Relaxed surfaces of NbVC2 (R-3m)

Miller indices refer to the conventional cell with roughly a = 3.1 Å, c = 15.0 Å. A slab's termination, or an adsorbate's site, needn't be the most stable one. Unless it was free, the lattice is the bulk crystal's, which may come from another functional.

A (10-14) slab (8 C, 4 Nb and 4 V atoms), relaxed in r2SCAN:
16
Lattice="3.0688 0 0 0 6.0954 0 0 0 21.3544" pbc="T T F"
C 0 3.058 7.39
C 0 5.975 7.424
Nb 1.534 1.454 7.524
V 1.534 4.536 7.621
C 1.534 4.592 9.512
C 1.534 1.416 9.588
Nb 0 2.989 9.655
V 0 6.07 9.655
V 1.534 1.486 11.699
Nb 1.534 4.566 11.699
C 0 0.044 11.766
C 0 2.964 11.842
V 0 3.02 13.734
Nb 0 0.006 13.83
C 1.534 1.581 13.931
C 1.534 4.497 13.965

A (10-14) slab with O added as an adsorbate (16 C, 8 Nb, 1 O and 8 V atoms), relaxed in r2SCAN with the first 16 atoms held:
33
Lattice="-6.1376 0 0 -3.0688 -6.0954 0 0 0 21.3544" pbc="T T F"
C -6.138 -3.037 6.14
C -3.069 -3.037 6.14
C -6.138 -0.121 6.174
C -3.069 -0.121 6.174
Nb -7.672 -4.641 6.274
Nb -4.603 -4.641 6.274
V -4.603 -1.56 6.371
V -1.534 -1.56 6.371
C -7.672 -4.679 8.338
C -4.603 -4.679 8.338
C -4.603 -1.504 8.262
C -1.534 -1.504 8.262
Nb -6.138 -3.106 8.405
Nb -3.069 -3.106 8.405
V -6.138 -0.025 8.405
V -3.069 -0.025 8.405
C -6.138 -6.064 10.509
C -3.069 -6.042 10.514
V -7.587 -4.675 10.455
V -4.688 -4.675 10.455
Nb -4.569 -1.491 10.47
Nb -1.569 -1.491 10.47
C -6.138 -3.139 10.583
C -3.069 -3.132 10.591
V -6.138 -3.114 12.48
V -3.069 -3.096 12.471
Nb -6.138 -0.009 12.585
C -7.67 -4.541 12.651
C -4.605 -4.541 12.651
C -4.615 -1.643 12.7
C -1.523 -1.643 12.7
Nb -3.069 -0.046 13.206
O -3.069 -0.023 14.913

A (10-14) slab with O added as an adsorbate (16 C, 8 Nb, 1 O and 8 V atoms), relaxed in r2SCAN with the first 16 atoms held:
33
Lattice="-6.1376 0 0 -3.0688 -6.0954 0 0 0 21.3544" pbc="T T F"
C -6.138 -3.037 6.14
C -3.069 -3.037 6.14
C -6.138 -0.121 6.174
C -3.069 -0.121 6.174
Nb -7.672 -4.641 6.274
Nb -4.603 -4.641 6.274
V -4.603 -1.56 6.371
V -1.534 -1.56 6.371
C -7.672 -4.679 8.338
C -4.603 -4.679 8.338
C -4.603 -1.504 8.262
C -1.534 -1.504 8.262
Nb -6.138 -3.106 8.405
Nb -3.069 -3.106 8.405
V -6.138 -0.025 8.405
V -3.069 -0.025 8.405
V -7.672 -4.641 10.412
C -6.139 -6.051 10.515
C -3.067 -6.051 10.515
V -4.603 -4.643 10.453
Nb -4.603 -1.504 10.46
Nb -1.534 -1.507 10.48
C -6.134 -3.137 10.568
C -3.073 -3.137 10.568
V -6.098 -3.136 12.445
V -3.109 -3.136 12.445
Nb -9.183 -6.087 12.62
Nb -6.161 -6.087 12.62
C -4.603 -4.515 12.623
C -7.672 -4.575 12.65
C -4.603 -1.629 12.753
C -1.534 -1.743 12.864
O -1.534 -0.868 13.908

A (10-14) slab (16 C, 8 Nb and 8 V atoms), relaxed in r2SCAN with the first 16 atoms held:
32
Lattice="-6.1376 0 0 -3.0688 -6.0954 0 0 0 21.3544" pbc="T T F"
C -6.138 -3.037 6.14
C -3.069 -3.037 6.14
C -6.138 -0.121 6.174
C -3.069 -0.121 6.174
Nb -7.672 -4.641 6.274
Nb -4.603 -4.641 6.274
V -4.603 -1.56 6.371
V -1.534 -1.56 6.371
C -7.672 -4.679 8.338
C -4.603 -4.679 8.338
C -4.603 -1.504 8.262
C -1.534 -1.504 8.262
Nb -6.138 -3.106 8.405
Nb -3.069 -3.106 8.405
V -6.138 -0.025 8.405
V -3.069 -0.025 8.405
C -6.138 -6.057 10.518
C -3.069 -6.049 10.519
V -7.65 -4.617 10.45
V -4.625 -4.617 10.45
Nb -4.602 -1.526 10.451
Nb -1.536 -1.526 10.451
C -6.138 -3.128 10.592
C -3.069 -3.137 10.595
V -6.138 -3.077 12.485
V -3.069 -3.081 12.482
Nb -6.138 -6.094 12.586
Nb -3.069 -6.089 12.58
C -7.671 -4.517 12.681
C -4.605 -4.517 12.681
C -4.603 -1.6 12.715
C -1.534 -1.6 12.715

A (10-14) slab (16 C, 8 Nb and 8 V atoms), relaxed in HSE06+D4 with the first 16 atoms held:
32
Lattice="-6.1376 0 0 -3.0688 -6.0954 0 0 0 21.3544" pbc="T T F"
C -6.138 -3.037 6.14
C -3.069 -3.037 6.14
C -6.138 -0.121 6.174
C -3.069 -0.121 6.174
Nb -7.672 -4.641 6.274
Nb -4.603 -4.641 6.274
V -4.603 -1.56 6.371
V -1.534 -1.56 6.371
C -7.672 -4.679 8.338
C -4.603 -4.679 8.338
C -4.603 -1.504 8.262
C -1.534 -1.504 8.262
Nb -6.138 -3.106 8.405
Nb -3.069 -3.106 8.405
V -6.138 -0.025 8.405
V -3.069 -0.025 8.405
V -7.672 -4.646 10.397
V -4.603 -4.646 10.397
Nb -4.603 -1.509 10.412
Nb -1.534 -1.509 10.412
C -6.138 -6.05 10.465
C -3.069 -6.05 10.465
C -6.138 -3.132 10.562
C -3.069 -3.132 10.562
V -6.138 -3.079 12.406
V -3.069 -3.079 12.406
Nb -6.138 -6.092 12.51
Nb -3.069 -6.092 12.51
C -7.672 -4.515 12.601
C -4.603 -4.515 12.601
C -4.603 -1.598 12.647
C -1.534 -1.598 12.647

A (10-14) slab with O added as an adsorbate (16 C, 8 Nb, 1 O and 8 V atoms), relaxed in HSE06+D4 with the first 16 atoms held:
33
Lattice="-6.1376 0 0 -3.0688 -6.0954 0 0 0 21.3544" pbc="T T F"
C -6.138 -3.037 6.14
C -3.069 -3.037 6.14
C -6.138 -0.121 6.174
C -3.069 -0.121 6.174
Nb -7.672 -4.641 6.274
Nb -4.603 -4.641 6.274
V -4.603 -1.56 6.371
V -1.534 -1.56 6.371
C -7.672 -4.679 8.338
C -4.603 -4.679 8.338
C -4.603 -1.504 8.262
C -1.534 -1.504 8.262
Nb -6.138 -3.106 8.405
Nb -3.069 -3.106 8.405
V -6.138 -0.025 8.405
V -3.069 -0.025 8.405
V -7.553 -4.69 10.412
V -4.722 -4.69 10.412
Nb -4.562 -1.473 10.429
Nb -1.575 -1.473 10.429
C -6.138 -6.068 10.489
C -3.069 -6.026 10.46
C -6.138 -3.127 10.545
C -3.069 -3.129 10.557
V -6.138 -3.103 12.408
V -3.069 -3.09 12.398
Nb -3.069 -6.094 12.506
C -7.671 -4.529 12.569
C -4.604 -4.529 12.569
C -4.618 -1.643 12.63
C -1.52 -1.643 12.63
Nb -3.069 -0.039 13.104
O -3.069 -0.011 14.796

A (10-14) slab with O added as an adsorbate (16 C, 8 Nb, 1 O and 8 V atoms), relaxed in HSE06+D4 with the first 16 atoms held:
33
Lattice="-6.1376 0 0 -3.0688 -6.0954 0 0 0 21.3544" pbc="T T F"
C -6.138 -3.037 6.14
C -3.069 -3.037 6.14
C -6.138 -0.121 6.174
C -3.069 -0.121 6.174
Nb -7.672 -4.641 6.274
Nb -4.603 -4.641 6.274
V -4.603 -1.56 6.371
V -1.534 -1.56 6.371
C -7.672 -4.679 8.338
C -4.603 -4.679 8.338
C -4.603 -1.504 8.262
C -1.534 -1.504 8.262
Nb -6.138 -3.106 8.405
Nb -3.069 -3.106 8.405
V -6.138 -0.025 8.405
V -3.069 -0.025 8.405
V -7.672 -4.654 10.362
V -4.603 -4.679 10.405
Nb -4.603 -1.489 10.42
Nb -1.534 -1.494 10.442
C -6.144 -6.047 10.465
C -3.063 -6.047 10.465
C -6.132 -3.136 10.534
C -3.075 -3.136 10.534
V -6.107 -3.133 12.369
V -3.1 -3.133 12.369
C -4.603 -4.508 12.543
Nb -9.186 -6.088 12.55
Nb -6.158 -6.088 12.55
C -7.672 -4.576 12.571
C -4.603 -1.622 12.68
C -1.534 -1.738 12.788
O -1.534 -0.85 13.819
